Relaxed structures: Pnma GeSe(100) on F-43m GaN(110)

4 cells of GeSe(100) on 5 of GaN(110), with [001] along [001]; the film is strained by +5.0% and −1.6% in the plane and −0.2% along its normal. The learned potential PET-MAD placed the film on the substrate, for up to three pairs of terminations. DFT then relaxed up to 6 Å on each side of the interface, with the rest of the substrate held and the rest of the film rigid, and the same atoms of each slab alone.

The strained slab of Pnma GeSe(100) alone (40 Ge and 40 Se atoms), relaxed in r2SCAN+rVV10:
80
Lattice="0 4.4965 0 -15.8976 0 0 0 0 38.4" pbc="T T F"
Ge -12.945 1.661 6.949
Ge -8.971 1.661 6.949
Ge -4.997 1.662 6.949
Ge -1.022 1.661 6.948
Se -14.932 3.347 7.117
Se -10.957 3.346 7.117
Se -6.983 3.347 7.117
Se -3.009 3.347 7.117
Se -12.945 1.102 9.4
Se -8.971 1.102 9.4
Se -4.996 1.102 9.4
Se -1.022 1.102 9.399
Ge -14.931 3.917 9.588
Ge -10.957 3.917 9.589
Ge -6.983 3.917 9.588
Ge -3.009 3.917 9.588
Ge -12.945 2.879 12.397
Ge -8.971 2.879 12.397
Ge -4.996 2.879 12.397
Ge -1.022 2.879 12.397
Se -14.932 1.208 12.643
Se -10.957 1.208 12.643
Se -6.983 1.208 12.643
Se -3.009 1.208 12.643
Se -12.945 3.456 14.878
Se -8.97 3.456 14.878
Se -4.996 3.456 14.878
Se -1.021 3.456 14.878
Ge -14.932 0.63 15.124
Ge -10.958 0.63 15.124
Ge -6.984 0.63 15.124
Ge -3.009 0.63 15.124
Ge -12.944 1.677 17.835
Ge -8.97 1.677 17.835
Ge -4.995 1.677 17.835
Ge -1.021 1.677 17.835
Se -14.931 3.349 18.081
Se -10.957 3.349 18.081
Se -6.982 3.349 18.081
Se -3.008 3.349 18.081
Se -12.945 1.102 20.316
Se -8.97 1.102 20.316
Se -4.996 1.102 20.316
Se -1.022 1.102 20.316
Ge -14.932 3.927 20.562
Ge -10.957 3.927 20.562
Ge -6.983 3.927 20.562
Ge -3.009 3.927 20.562
Ge -12.945 2.879 23.274
Ge -8.971 2.879 23.274
Ge -4.996 2.879 23.274
Ge -1.022 2.879 23.274
Se -14.932 1.208 23.521
Se -10.957 1.208 23.521
Se -6.983 1.208 23.521
Se -3.009 1.208 23.521
Se -12.945 3.456 25.755
Se -8.97 3.456 25.755
Se -4.996 3.456 25.755
Se -1.021 3.456 25.755
Ge -14.932 0.63 26.001
Ge -10.958 0.63 26.001
Ge -6.984 0.63 26.001
Ge -3.009 0.63 26.001
Ge -12.953 1.692 28.846
Ge -8.979 1.692 28.846
Ge -5.004 1.692 28.846
Ge -1.03 1.692 28.846
Se -14.939 3.372 29.034
Se -10.965 3.372 29.034
Se -6.99 3.372 29.034
Se -3.016 3.372 29.034
Se -12.953 1.118 31.306
Se -8.978 1.118 31.306
Se -5.004 1.118 31.306
Se -1.03 1.118 31.306
Ge -14.943 3.921 31.489
Ge -10.969 3.921 31.489
Ge -6.994 3.921 31.489
Ge -3.02 3.921 31.489
